Relaxed structures from a DFT study of SiH4 adsorbed on Si(100)-(2×1), with one F on each dimer atom

They can include metastable forms and reference structures, such as a clean host or a free molecule. Learned potentials proposed many of the starting structures, and made any amorphous part.

A slab (F8H20Si57), relaxed in r2SCAN+rVV10 with the first 32 atoms held:
85
Lattice="10.8715 0 0 0 10.8715 0 0 0 27" pbc="T T F"
H 0.805 0.805 5.004
H 6.24 0.804 5
H 1.912 1.912 5.004
H 7.35 1.914 5
H 3.523 3.523 5.004
H 8.957 3.522 5
H 4.63 4.63 5.004
H 10.068 4.632 5
H 0.804 6.24 5
H 6.241 6.241 5.004
H 7.348 7.348 5.004
H 1.914 7.35 5
H 3.522 8.957 5
H 8.959 8.959 5.004
H 4.632 10.068 5
H 10.066 10.066 5.004
Si 0 0 5.927
Si 5.436 0 5.927
Si 2.718 2.718 5.927
Si 8.154 2.718 5.927
Si 0 5.436 5.927
Si 5.436 5.436 5.927
Si 2.718 8.154 5.927
Si 8.154 8.154 5.927
Si 4.077 1.359 7.286
Si 9.513 1.359 7.286
Si 1.359 4.077 7.286
Si 6.795 4.077 7.286
Si 4.077 6.795 7.286
Si 9.513 6.795 7.286
Si 1.359 9.513 7.286
Si 6.795 9.513 7.286
Si 8.132 0.02 8.642
Si 5.453 2.698 8.643
Si 10.854 2.738 8.643
Si 8.177 5.416 8.642
Si 2.698 5.454 8.643
Si 0.021 8.131 8.642
Si 5.416 8.176 8.642
Si 2.738 10.855 8.643
Si 1.363 1.364 9.935
Si 4.073 4.074 9.935
Si 6.799 6.797 9.924
Si 9.511 9.509 9.924
Si 6.791 1.359 10.069
Si 9.518 4.078 10.07
Si 1.359 6.791 10.07
Si 4.078 9.517 10.069
Si 5.442 5.437 11.246
Si 0 10.866 11.246
Si 2.715 2.722 11.277
Si 8.154 8.155 11.257
Si 5.431 0.006 11.468
Si 8.154 2.718 11.454
Si 0.007 5.431 11.472
Si 2.719 8.155 11.454
Si 9.568 1.297 12.709
Si 4.018 1.419 12.748
Si 6.741 4.136 12.717
Si 4.141 6.741 12.709
Si 9.458 6.851 12.726
Si 6.85 9.459 12.727
Si 1.302 9.568 12.718
Si 1.416 4.021 12.763
Si 2.21 0.49 13.941
Si 0.487 2.199 13.938
Si 4.947 3.229 13.94
Si 3.238 4.951 13.939
Si 7.651 5.939 13.926
Si 5.939 7.65 13.925
Si 10.37 8.658 13.926
Si 8.659 10.37 13.924
F 2.599 0.034 15.427
F 10.869 2.557 15.425
F 5.404 2.84 15.426
F 2.882 5.438 15.426
F 8.037 5.548 15.431
F 5.543 8.034 15.429
F 10.762 8.272 15.431
F 8.275 10.766 15.428
H 2.654 2.773 15.886
Si 2.468 2.987 17.352
H 1.42 4.008 17.555
H 3.759 3.447 17.909
H 2.069 1.694 17.952

A slab (F8H20Si57), relaxed in r2SCAN+rVV10 with the first 32 atoms held:
85
Lattice="10.8715 0 0 0 10.8715 0 0 0 27" pbc="T T F"
H 0.805 0.805 5.004
H 6.24 0.804 5
H 1.912 1.912 5.004
H 7.35 1.914 5
H 3.523 3.523 5.004
H 8.957 3.522 5
H 4.63 4.63 5.004
H 10.068 4.632 5
H 0.804 6.24 5
H 6.241 6.241 5.004
H 7.348 7.348 5.004
H 1.914 7.35 5
H 3.522 8.957 5
H 8.959 8.959 5.004
H 4.632 10.068 5
H 10.066 10.066 5.004
Si 0 0 5.927
Si 5.436 0 5.927
Si 2.718 2.718 5.927
Si 8.154 2.718 5.927
Si 0 5.436 5.927
Si 5.436 5.436 5.927
Si 2.718 8.154 5.927
Si 8.154 8.154 5.927
Si 4.077 1.359 7.286
Si 9.513 1.359 7.286
Si 1.359 4.077 7.286
Si 6.795 4.077 7.286
Si 4.077 6.795 7.286
Si 9.513 6.795 7.286
Si 1.359 9.513 7.286
Si 6.795 9.513 7.286
Si 8.131 0.02 8.642
Si 5.454 2.698 8.644
Si 10.855 2.738 8.643
Si 8.177 5.416 8.642
Si 2.699 5.452 8.643
Si 0.021 8.131 8.643
Si 5.416 8.177 8.642
Si 2.738 10.854 8.644
Si 1.364 1.362 9.935
Si 4.074 4.072 9.935
Si 6.797 6.798 9.924
Si 9.51 9.511 9.924
Si 6.791 1.358 10.071
Si 9.518 4.077 10.07
Si 1.36 6.79 10.069
Si 4.078 9.517 10.07
Si 5.438 5.44 11.246
Si 10.868 10.87 11.247
Si 2.722 2.713 11.277
Si 8.156 8.152 11.256
Si 5.432 0.005 11.472
Si 8.155 2.717 11.454
Si 0.007 5.43 11.468
Si 2.72 8.152 11.454
Si 9.569 1.3 12.718
Si 1.42 4.016 12.749
Si 6.742 4.139 12.71
Si 4.137 6.739 12.717
Si 9.46 6.848 12.726
Si 6.852 9.455 12.726
Si 1.299 9.566 12.71
Si 4.022 1.413 12.762
Si 2.201 0.483 13.94
Si 0.494 2.205 13.94
Si 4.953 3.234 13.939
Si 3.231 4.945 13.94
Si 7.652 5.936 13.925
Si 5.94 7.648 13.926
Si 10.374 8.654 13.925
Si 8.66 10.366 13.924
F 2.558 0 15.428
F 0.039 2.59 15.428
F 5.443 2.868 15.424
F 2.837 5.41 15.423
F 8.036 5.54 15.43
F 5.549 8.033 15.431
F 10.768 8.271 15.43
F 8.274 10.758 15.429
H 2.776 2.675 15.891
Si 3.027 2.548 17.357
H 3.957 1.422 17.582
H 3.615 3.819 17.833
H 1.728 2.292 18.016

A slab (F8H20Si57), relaxed in r2SCAN+rVV10 with the first 32 atoms held:
85
Lattice="10.8715 0 0 0 10.8715 0 0 0 27" pbc="T T F"
H 0.805 0.805 5.004
H 6.24 0.804 5
H 1.912 1.912 5.004
H 7.35 1.914 5
H 3.523 3.523 5.004
H 8.957 3.522 5
H 4.63 4.63 5.004
H 10.068 4.632 5
H 0.804 6.24 5
H 6.241 6.241 5.004
H 7.348 7.348 5.004
H 1.914 7.35 5
H 3.522 8.957 5
H 8.959 8.959 5.004
H 4.632 10.068 5
H 10.066 10.066 5.004
Si 0 0 5.927
Si 5.436 0 5.927
Si 2.718 2.718 5.927
Si 8.154 2.718 5.927
Si 0 5.436 5.927
Si 5.436 5.436 5.927
Si 2.718 8.154 5.927
Si 8.154 8.154 5.927
Si 4.077 1.359 7.286
Si 9.513 1.359 7.286
Si 1.359 4.077 7.286
Si 6.795 4.077 7.286
Si 4.077 6.795 7.286
Si 9.513 6.795 7.286
Si 1.359 9.513 7.286
Si 6.795 9.513 7.286
Si 8.135 0.018 8.643
Si 5.453 2.699 8.643
Si 10.853 2.74 8.642
Si 8.176 5.417 8.642
Si 2.696 5.456 8.643
Si 0.02 8.132 8.644
Si 5.418 8.173 8.642
Si 2.737 10.853 8.642
Si 1.36 1.363 9.931
Si 4.072 4.076 9.932
Si 6.799 6.796 9.931
Si 9.512 9.508 9.932
Si 6.795 1.359 10.064
Si 9.521 4.085 10.069
Si 1.356 6.792 10.073
Si 4.074 9.509 10.065
Si 0.001 0 11.251
Si 2.711 2.724 11.267
Si 5.436 5.437 11.25
Si 8.16 8.147 11.267
Si 8.158 2.723 11.446
Si 0.003 5.438 11.48
Si 2.715 8.151 11.46
Si 5.433 10.868 11.45
Si 9.569 1.31 12.711
Si 4.021 1.407 12.72
Si 6.746 4.133 12.711
Si 4.133 6.737 12.724
Si 6.843 9.457 12.72
Si 1.302 9.569 12.724
Si 1.416 4.025 12.756
Si 9.461 6.851 12.757
Si 2.217 0.499 13.928
Si 0.499 2.204 13.933
Si 4.954 3.204 13.913
Si 3.254 4.917 13.929
Si 7.639 5.935 13.933
Si 5.935 7.653 13.928
Si 10.353 8.69 13.929
Si 8.64 10.389 13.913
F 2.607 0.107 15.431
F 0.087 2.547 15.442
F 5.345 2.819 15.417
F 7.982 5.522 15.443
H 0.154 5.59 15.41
F 5.543 8.043 15.431
F 8.255 10.781 15.417
F 2.953 5.282 15.462
F 10.717 8.39 15.462
Si 0.297 5.734 16.891
H 1.321 6.758 17.185
H 0.706 4.426 17.449
H 9.861 6.144 17.448
